Relaxed structures: C2/m NbSb2(001) on Ia-3 Lu2O3(110)

8 cells of NbSb2(001) on 2 of Lu2O3(110), with [100] along [001]; the film is strained by −0.2% and −1.0% in the plane and +0.5% along its normal. The learned potential PET-MAD placed the film on the substrate, for up to three pairs of terminations. DFT then relaxed up to 6 Å on each side of the interface, with the rest of the substrate held and the rest of the film rigid, and the same atoms of each slab alone.

The interface (80 Lu, 32 Nb, 120 O and 64 Sb atoms), relaxed in r2SCAN+rVV10:
296
Lattice="5.9118 8.3605 0 -11.8235 8.3605 0 0 0 46.08" pbc="T T F"
O -3.636 7.742 6.931
O 5.231 7.742 6.931
O -6.857 9.109 6.93
O 2.011 9.109 6.93
Lu 1.667 4.94 7.003
O -5.064 4.956 7.008
O -8.02 13.316 7.008
Lu -1.288 13.3 7.003
O -0.438 5.33 7.098
O -3.394 13.69 7.098
Lu -1.708 7.018 7.216
Lu -7.609 11.172 7.195
Lu 1.258 11.172 7.195
Lu -4.664 15.379 7.216
O 1.951 2.932 7.272
O -2.59 3.157 7.323
O -1.005 11.293 7.272
O -5.546 11.518 7.323
Lu -4.771 9.493 7.376
Lu 4.097 9.493 7.376
Lu -4.627 6.384 8.509
Lu 4.241 6.384 8.509
O -9.61 8.266 8.54
O -0.742 8.266 8.54
O -6.918 6.172 8.67
O 1.949 6.173 8.67
O -0.464 2.188 8.825
Lu -1.437 4.136 8.761
Lu -7.423 8.334 8.844
Lu 1.444 8.334 8.844
O -3.42 10.548 8.825
Lu -4.393 12.496 8.761
O -2.495 6.112 8.938
O -5.451 14.472 8.938
Lu -10.188 10.306 9.142
Lu -1.321 10.306 9.142
O -5.255 8.445 9.201
O 3.612 8.445 9.201
O -7.92 10.463 9.185
O 0.948 10.463 9.185
O -4.913 5.439 10.523
Lu -1.287 7.152 10.503
O -7.869 13.799 10.523
Lu -4.243 15.513 10.503
O -2.499 3.146 10.551
O -0.446 5.077 10.644
O -5.455 11.506 10.551
O -3.402 13.438 10.644
Lu -1.303 1.327 10.714
Lu -7.19 5.506 10.736
Lu 1.678 5.506 10.736
Lu -4.259 9.687 10.714
O 1.973 3.367 10.804
O -0.983 11.727 10.804
O -8.06 7.6 10.887
O 0.807 7.6 10.887
O -11.003 9.106 10.9
O -2.136 9.106 10.9
Lu -4.619 3.291 10.952
Lu -7.575 11.652 10.952
O -5.079 8.356 12.225
O 3.788 8.356 12.225
Lu -1.674 4.319 12.305
O -2.252 6.504 12.31
Lu -4.63 12.679 12.305
O -5.208 14.865 12.31
Lu 1.478 2.09 12.545
Lu -4.434 6.27 12.545
Lu 4.434 6.27 12.545
O -8.164 10.13 12.46
O 0.703 10.13 12.46
Lu -1.478 10.451 12.545
O -0.704 2.41 12.63
O -3.659 10.771 12.63
O -6.615 6.037 12.78
O 2.252 6.037 12.78
Lu -7.194 8.222 12.785
Lu 1.674 8.222 12.785
O -3.788 4.185 12.865
O -6.744 12.545 12.865
Lu -1.282 0.906 14.115
Lu -4.238 9.267 14.115
O 2.123 3.41 14.191
O -0.832 4.946 14.199
O -0.832 11.77 14.191
O -3.788 13.306 14.199
O -10.852 9.18 14.276
O -1.985 9.18 14.276
Lu -1.674 7.038 14.355
O -8.419 7.459 14.434
O 0.449 7.459 14.434
Lu -7.586 11.219 14.355
Lu 1.282 11.219 14.355
Lu -4.63 15.399 14.355
O -3.927 7.134 14.511
O 4.941 7.134 14.511
O -6.361 9.409 14.519
O 2.507 9.409 14.519
Lu -7.586 5.364 14.595
Lu 1.282 5.364 14.595
O -3.659 4.094 15.845
O -6.615 12.454 15.845
O -0.971 2.046 15.93
Lu 1.282 2.229 15.925
O -3.927 10.406 15.93
Lu -1.674 10.589 15.925
O -6.361 6.411 16.08
O 2.507 6.411 16.08
Lu -1.478 4.18 16.165
Lu -7.39 8.361 16.165
Lu 1.478 8.361 16.165
O -8.419 10.31 16.25
O 0.449 10.31 16.25
Lu -4.434 12.541 16.165
Lu -4.238 6.132 16.405
O -1.985 6.315 16.4
Lu -7.194 14.492 16.405
O -4.941 14.675 16.4
O 0.704 4.267 16.485
O -2.252 12.627 16.485
Lu -4.238 2.997 17.735
Lu -7.194 11.357 17.735
O -8.419 7.312 17.811
O 0.449 7.312 17.811
O -10.852 9.587 17.819
O -1.985 9.587 17.819
O -6.361 9.262 17.896
O 2.507 9.262 17.896
Lu -1.282 1.322 17.975
Lu -7.194 5.503 17.975
Lu 1.674 5.503 17.975
Lu -4.238 9.683 17.975
O -2.123 3.414 18.131
O -5.079 4.951 18.139
O -3.927 7.541 18.054
O 4.941 7.541 18.054
O -5.079 11.775 18.131
O -8.035 13.311 18.139
Lu -10.542 7.454 18.215
Lu -1.674 7.454 18.215
O 0.844 4.173 19.473
Lu -7.592 8.495 19.544
O 0.704 10.695 19.547
O -2.125 12.549 19.471
Lu 1.275 8.501 19.55
O -8.144 10.676 19.562
O -2.242 5.949 19.717
O -5.217 14.341 19.723
Lu -4.426 6.277 19.766
Lu 4.436 6.28 19.789
O 2.271 6.599 19.833
Lu -10.342 10.449 19.788
Lu -1.472 10.443 19.783
O -6.616 6.603 19.859
O -0.711 1.863 20.009
Lu -1.264 4.051 20.019
O -3.657 10.221 19.999
Lu -4.224 12.427 19.987
O -9.719 8.37 20.063
O -0.835 8.357 20.065
Lu -7.197 5.13 21.376
Lu 1.723 5.114 21.35
O -3.793 7.565 21.447
O -4.948 5.009 21.452
O 5.019 7.607 21.498
O -6.691 9.115 21.471
O 2.083 9.216 21.462
Lu -7.56 11.23 21.586
Lu 1.27 11.269 21.576
O -5.474 11.676 21.608
O -7.859 13.384 21.556
Lu -4.635 15.466 21.629
O -2.479 3.306 21.736
Lu -1.659 7.034 21.655
O -0.945 11.365 21.723
O -3.447 13.653 21.745
Lu -1.656 1.239 21.849
O -0.398 5.203 21.768
Lu -4.568 9.555 21.822
O -9.731 11.313 21.751
O 2.028 6.556 22.837
O -9.361 8.414 22.825
O -0.769 8.55 22.866
O -3.397 10.794 23.043
O -0.245 2.268 23.066
O -6.763 6.293 23.119
Lu -4.554 6.351 23.104
Lu 4.134 6.523 23.165
Lu -4.505 12.599 23.245
Lu -1.357 4.178 23.33
O -2.531 5.907 23.325
Lu -7.292 8.31 23.334
Lu 1.344 8.431 23.326
Lu -10.059 10.255 23.541
Lu -1.397 10.395 23.542
O -5.529 14.547 23.544
O -7.76 10.45 23.69
O 0.836 10.647 23.7
O -5.009 8.389 23.773
O 3.533 8.637 23.793
Sb -2.308 13.151 25.246
Sb -4.641 3.56 25.335
Sb -3.567 8.873 25.335
Sb -6.489 11.074 25.328
Sb -5.03 15.962 25.324
Sb -1.921 1.536 25.411
Sb 2.549 4.611 25.387
Sb -0.297 6.803 25.544
Nb 0.395 4.741 27.246
Nb -2.589 6.807 27.237
Nb -5.594 9.003 27.241
Nb 4.772 7.852 27.297
Nb 1.824 9.93 27.31
Nb -8.534 11.042 27.291
Nb -0.989 12.032 27.272
Nb -4.101 14.134 27.252
Sb 0.582 1.87 27.747
Sb -5.318 6.093 27.708
Sb -8.291 8.164 27.69
Sb -0.926 9.208 27.746
Sb -3.872 11.321 27.71
Sb -2.362 3.987 27.77
Sb 2.041 7.111 27.76
Sb -6.819 13.394 27.815
Sb 2.232 4.267 29.439
Sb -0.708 6.335 29.418
Sb -3.674 8.447 29.378
Sb 3.718 9.463 29.44
Sb -6.61 10.552 29.418
Sb -2.166 13.677 29.386
Sb -5.137 15.749 29.421
Sb 0.791 11.556 29.458
Nb -1.98 10.839 29.948
Nb -0.503 3.486 29.979
Nb -3.461 5.605 29.972
Nb 3.936 6.633 29.993
Nb -6.409 7.686 29.951
Nb 0.96 8.707 29.989
Nb -9.355 9.771 29.967
Nb -4.922 12.933 29.99
Sb 0.451 1.729 31.979
Sb -2.505 3.819 31.979
Sb -5.461 5.909 31.979
Sb 1.929 6.954 31.979
Sb -8.417 7.999 31.979
Sb -1.027 9.044 31.979
Sb -3.983 11.134 31.979
Sb -6.939 13.225 31.979
Sb 0.367 4.698 32.488
Sb -2.589 6.788 32.488
Sb 4.801 7.834 32.488
Sb -5.545 8.879 32.488
Sb 1.845 9.924 32.488
Sb -8.501 10.969 32.488
Sb -1.111 12.014 32.488
Sb -4.067 14.104 32.488
Nb 1.315 2.914 34.477
Nb -1.641 5.004 34.477
Nb -4.597 7.094 34.477
Nb 2.793 8.139 34.477
Nb -7.553 9.184 34.477
Nb -0.163 10.229 34.477
Nb -3.119 12.32 34.477
Nb -6.075 14.41 34.477
Sb -1.446 2.143 35.035
Sb -4.401 4.233 35.035
Sb 2.988 5.278 35.035
Sb -7.357 6.323 35.035
Sb 0.033 7.368 35.035
Sb -10.313 8.413 35.035
Sb -2.923 9.458 35.035
Sb -5.879 11.548 35.035
Sb 0.204 4.476 36.735
Sb -2.752 6.566 36.735
Sb 4.638 7.611 36.735
Sb -5.707 8.656 36.735
Sb 1.682 9.701 36.735
Sb -8.663 10.747 36.735
Sb -1.274 11.792 36.735
Sb -4.229 13.882 36.735
Nb 0.393 1.611 37.214
Nb -2.563 3.701 37.214
Nb -5.519 5.791 37.214
Nb 1.871 6.836 37.214
Nb -8.475 7.881 37.214
Nb -1.085 8.926 37.214
Nb -4.041 11.016 37.214
Nb -6.997 13.106 37.214
Sb -1.582 1.941 39.14
Sb -4.538 4.032 39.14
Sb 2.852 5.077 39.14
Sb -7.494 6.122 39.14
Sb -0.104 7.167 39.14
Sb -10.45 8.212 39.14
Sb -3.06 9.257 39.14
Sb -6.016 11.347 39.14

The strained slab of C2/m NbSb2(001) alone (32 Nb and 64 Sb atoms), relaxed in r2SCAN+rVV10:
96
Lattice="5.9118 8.3605 0 -11.8235 8.3605 0 0 0 28" pbc="T T F"
Sb -3.313 8.838 7.138
Sb 0.126 10.83 7.147
Sb -1.803 1.647 7.241
Sb 1.594 3.511 7.155
Sb -6.315 11.09 7.205
Sb -5.641 14.901 7.163
Sb -0.331 6.964 7.255
Sb -7.524 6.114 7.421
Nb -5.407 9.142 9.014
Nb 0.394 5.011 9.113
Nb -2.463 7.037 9.071
Nb 4.838 8.083 9.071
Nb 2.026 10.134 9.063
Nb -8.35 11.123 9.072
Nb -1.04 12.326 9.141
Nb -3.835 14.321 9.138
Sb -5.224 6.292 9.544
Sb 0.635 2.023 9.555
Sb -2.308 4.195 9.588
Sb 2.142 7.316 9.595
Sb -8.148 8.351 9.604
Sb -0.837 9.349 9.602
Sb -3.737 11.495 9.574
Sb -6.749 13.51 9.565
Sb 2.36 4.441 11.214
Sb -3.572 8.629 11.232
Sb 0.889 11.755 11.234
Sb -5.047 15.955 11.222
Sb -0.65 6.559 11.302
Sb 3.825 9.674 11.283
Sb -6.481 10.689 11.253
Sb -2.078 13.84 11.366
Nb -0.399 3.713 11.748
Nb -3.362 5.775 11.822
Nb 4.039 6.839 11.778
Nb -6.311 7.87 11.797
Nb 1.093 8.926 11.774
Nb -9.251 9.982 11.784
Nb -1.87 11.019 11.786
Nb -4.826 13.108 11.759
Sb 0.555 1.922 13.794
Sb -2.401 4.012 13.794
Sb -5.357 6.102 13.794
Sb 2.033 7.147 13.794
Sb -8.313 8.192 13.794
Sb -0.923 9.237 13.794
Sb -3.879 11.327 13.794
Sb -6.835 13.417 13.794
Sb 0.47 4.891 14.302
Sb -2.485 6.981 14.302
Sb 4.904 8.027 14.302
Sb -5.441 9.072 14.302
Sb 1.948 10.117 14.302
Sb -8.397 11.162 14.302
Sb -1.008 12.207 14.302
Sb -3.963 14.297 14.302
Nb 1.419 3.107 16.291
Nb -1.537 5.197 16.291
Nb -4.493 7.287 16.291
Nb 2.897 8.332 16.291
Nb -7.449 9.377 16.291
Nb -0.059 10.422 16.291
Nb -3.015 12.512 16.291
Nb -5.971 14.603 16.291
Sb -1.342 2.336 16.849
Sb -4.298 4.426 16.849
Sb 3.092 5.471 16.849
Sb -7.253 6.516 16.849
Sb 0.136 7.561 16.849
Sb -10.209 8.606 16.849
Sb -2.82 9.651 16.849
Sb -5.775 11.741 16.849
Sb 0.308 4.669 18.55
Sb -2.648 6.759 18.55
Sb 4.742 7.804 18.55
Sb -5.604 8.849 18.55
Sb 1.786 9.894 18.55
Sb -8.56 10.94 18.55
Sb -1.17 11.985 18.55
Sb -4.126 14.075 18.55
Nb 0.497 1.803 19.028
Nb -2.459 3.894 19.028
Nb -5.415 5.984 19.028
Nb 1.975 7.029 19.028
Nb -8.371 8.074 19.028
Nb -0.981 9.119 19.028
Nb -3.937 11.209 19.028
Nb -6.893 13.299 19.028
Sb -1.478 2.134 20.954
Sb -4.434 4.224 20.954
Sb 2.955 5.269 20.954
Sb -7.39 6.315 20.954
Sb 0 7.36 20.954
Sb -10.346 8.405 20.954
Sb -2.956 9.45 20.954
Sb -5.912 11.54 20.954
